Relaxed structures: P63/mmc NiSb(0001) on P4/mmm TaRu(111)

4 cells of NiSb(0001) on 3 of TaRu(111), with [2-1-10] along [2-1-1]; the film is strained by +2.3% and −4.8% in the plane and +1.7% along its normal. The learned potential PET-MAD placed the film on the substrate, for up to three pairs of terminations. DFT then relaxed up to 6 Å on each side of the interface, with the rest of the substrate held and the rest of the film rigid, and the same atoms of each slab alone.

The interface (20 Ni, 21 Ru, 20 Sb and 21 Ta atoms), relaxed in r2SCAN+rVV10:
82
Lattice="6.4527 4.0048 0 -6.4527 4.0048 0 0 0 38.4" pbc="T T F"
Ru 0.002 1.841 7.068
Ru -2.148 5.846 7.068
Ru 2.153 5.846 7.068
Ta -2.145 3.251 7.664
Ta 2.157 3.251 7.664
Ta 0.006 7.255 7.664
Ru -4.299 4.55 8.746
Ru 0.003 4.55 8.746
Ru 4.304 4.55 8.746
Ta 0.003 1.936 9.481
Ta -2.148 5.941 9.481
Ta 2.154 5.941 9.481
Ru -2.149 3.281 10.415
Ru 2.153 3.281 10.415
Ru 0.002 7.286 10.415
Ta -4.3 4.667 11.378
Ta 0.002 4.667 11.378
Ta 4.304 4.667 11.378
Ru 0 2.041 12.248
Ru -2.151 6.046 12.248
Ru 2.151 6.046 12.248
Ta -2.151 3.466 13.155
Ta 2.151 3.466 13.155
Ta 0 7.47 13.155
Ru 0.007 4.808 13.976
Ru 4.279 4.798 13.972
Ru -4.298 5.053 14.143
Ta -0.144 2.348 14.911
Ta -1.976 6.361 15.019
Ta 2.106 6.462 14.979
Ru 2.143 3.629 15.759
Ru -2.123 3.968 16.03
Ru 6.407 3.982 16.015
Ta 4.055 5.299 16.655
Ta -4.284 5.221 16.798
Ta 0.191 5.315 16.765
Ru -0.027 2.556 17.507
Ru 4.286 2.678 17.697
Ru -4.291 2.824 17.88
Ta 1.965 4.019 18.534
Ta -0.035 0.126 18.639
Ta -1.956 3.98 18.652
Ni 4.212 5.249 19.121
Ni -4.095 5.458 19.245
Ni -0.1 5.74 19.344
Ni 0.032 2.56 19.972
Sb 4.214 2.733 20.548
Sb -2.176 2.638 21.226
Sb 1.026 4.542 21.235
Sb -5.402 4.599 21.245
Ni 3.274 4.577 22.345
Ni -0.112 6.585 22.282
Ni -3.182 4.671 22.35
Ni -0.002 2.579 22.534
Sb 2.25 2.599 23.686
Sb -1.037 4.623 23.68
Sb 5.417 4.56 23.692
Sb 2.18 6.597 23.662
Ni -0.012 2.589 24.993
Ni -3.239 4.591 24.993
Ni 3.214 4.591 24.993
Ni -0.012 6.594 24.993
Sb -2.21 2.588 26.289
Sb -5.437 4.591 26.289
Sb 1.016 4.591 26.289
Sb -2.21 6.593 26.289
Ni -0.006 2.588 27.55
Ni -3.232 4.59 27.55
Ni 3.22 4.59 27.55
Ni -0.006 6.593 27.55
Sb 2.194 2.591 28.907
Sb -1.032 4.593 28.907
Sb 5.42 4.593 28.907
Sb 2.194 6.595 28.907
Ni -0.031 2.59 30.111
Ni -3.257 4.592 30.111
Ni 3.195 4.592 30.111
Ni -0.031 6.595 30.111
Sb -2.238 2.588 31.385
Sb -5.464 4.591 31.385
Sb 0.988 4.591 31.385
Sb -2.238 6.593 31.385

The strained slab of P63/mmc NiSb(0001) alone (20 Ni and 20 Sb atoms), relaxed in r2SCAN+rVV10:
40
Lattice="6.4527 4.0048 0 -6.4527 4.0048 0 0 0 25.6" pbc="T T F"
Ni 2.304 2.793 6.872
Ni -0.005 2.591 7.338
Ni 0.161 6.631 7.397
Sb -4.98 4.639 7.838
Sb -2.293 2.638 8.246
Sb 1.139 4.568 8.232
Sb -2.16 6.502 8.232
Ni -0.889 0.6 8.58
Ni -3.208 4.61 9.713
Ni 3.225 4.603 9.687
Ni -0.034 2.675 9.783
Ni -0.041 6.541 9.819
Sb 2.212 6.602 10.95
Sb 2.211 2.603 10.95
Sb -1.034 4.588 10.994
Sb 5.44 4.608 11.031
Ni -0.004 2.595 12.3
Ni -3.23 4.598 12.3
Ni 3.223 4.598 12.3
Ni -0.004 6.6 12.3
Sb -2.202 2.595 13.596
Sb -5.428 4.597 13.596
Sb 1.024 4.597 13.596
Sb -2.202 6.6 13.596
Ni 0.002 2.595 14.857
Ni -3.224 4.597 14.857
Ni 3.229 4.597 14.857
Ni 0.002 6.599 14.857
Sb 2.202 2.597 16.214
Sb -1.024 4.6 16.214
Sb 5.429 4.6 16.214
Sb 2.202 6.602 16.214
Ni -0.023 2.597 17.419
Ni -3.249 4.599 17.419
Ni 3.204 4.599 17.419
Ni -0.023 6.601 17.419
Sb -2.23 2.595 18.692
Sb -5.456 4.598 18.692
Sb 0.997 4.598 18.692
Sb -2.23 6.6 18.692

The interface (20 Ni, 21 Ru, 20 Sb and 21 Ta atoms), relaxed in r2SCAN+rVV10:
82
Lattice="6.4527 4.0048 0 -6.4527 4.0048 0 0 0 38.4" pbc="T T F"
Ta -4.3 4.483 7.218
Ta 0.002 4.483 7.218
Ta 4.304 4.483 7.218
Ru 0.001 1.792 8.019
Ru -2.15 5.797 8.019
Ru 2.152 5.797 8.019
Ta -2.15 3.134 8.651
Ta 2.152 3.134 8.651
Ta 0.001 7.139 8.651
Ru -4.3 4.47 9.752
Ru 0.002 4.47 9.752
Ru 4.304 4.47 9.752
Ta 0.001 1.85 10.62
Ta -2.15 5.855 10.62
Ta 2.152 5.855 10.62
Ru -2.152 3.186 11.471
Ru 2.15 3.186 11.471
Ru -0.001 7.191 11.471
Ta -4.302 4.621 12.447
Ta 0 4.621 12.447
Ta 4.302 4.621 12.447
Ru 0 2.041 13.354
Ru -2.151 6.046 13.354
Ru 2.151 6.046 13.354
Ta -2.153 3.522 14.22
Ta 2.155 3.522 14.222
Ta -0.006 7.528 14.237
Ru -4.3 4.973 15.225
Ru -0.003 4.976 15.239
Ru 4.295 4.984 15.245
Ta 0.005 2.286 16.028
Ta 2.131 6.276 16.047
Ta -2.14 6.309 16.056
Ru -2.148 3.638 16.865
Ru 2.152 3.652 16.924
Ru -0.007 7.676 16.905
Ta -4.242 4.987 18.029
Ta 0.015 4.892 18.131
Ta 4.228 4.966 18.096
Ru -0.012 2.213 18.517
Ru 2.083 6.434 18.534
Ru -2.074 6.343 18.555
Ni -2.166 3.72 19.355
Ni 2.124 3.705 19.556
Sb 0.069 7.821 19.83
Sb -0.16 3.503 20.905
Sb -3.391 5.518 20.853
Ni 0.874 5.734 20.903
Sb 3.31 5.847 20.851
Ni 4.363 3.625 20.982
Ni -4.429 3.66 22.265
Ni 2.063 3.656 22.255
Ni -1.246 5.531 22.285
Ni -1.147 1.647 22.353
Sb 1.043 1.634 23.527
Sb 4.295 3.61 23.521
Sb 1 5.658 23.496
Sb -2.215 3.622 23.589
Ni -1.182 1.629 24.855
Ni -4.408 3.632 24.855
Ni 2.044 3.632 24.855
Ni -1.182 5.634 24.855
Sb -0.154 3.631 26.152
Sb -3.38 5.633 26.152
Sb 3.073 5.633 26.152
Sb -0.154 7.636 26.152
Ni -1.176 1.628 27.413
Ni -4.402 3.631 27.413
Ni 2.05 3.631 27.413
Ni -1.176 5.633 27.413
Sb 1.024 1.631 28.769
Sb -2.202 3.633 28.769
Sb 4.251 3.633 28.769
Sb 1.024 5.636 28.769
Ni -1.201 1.63 29.974
Ni -4.427 3.633 29.974
Ni 2.025 3.633 29.974
Ni -1.201 5.635 29.974
Sb -0.181 3.631 31.248
Sb -3.408 5.634 31.248
Sb 3.045 5.634 31.248
Sb -0.181 7.636 31.248
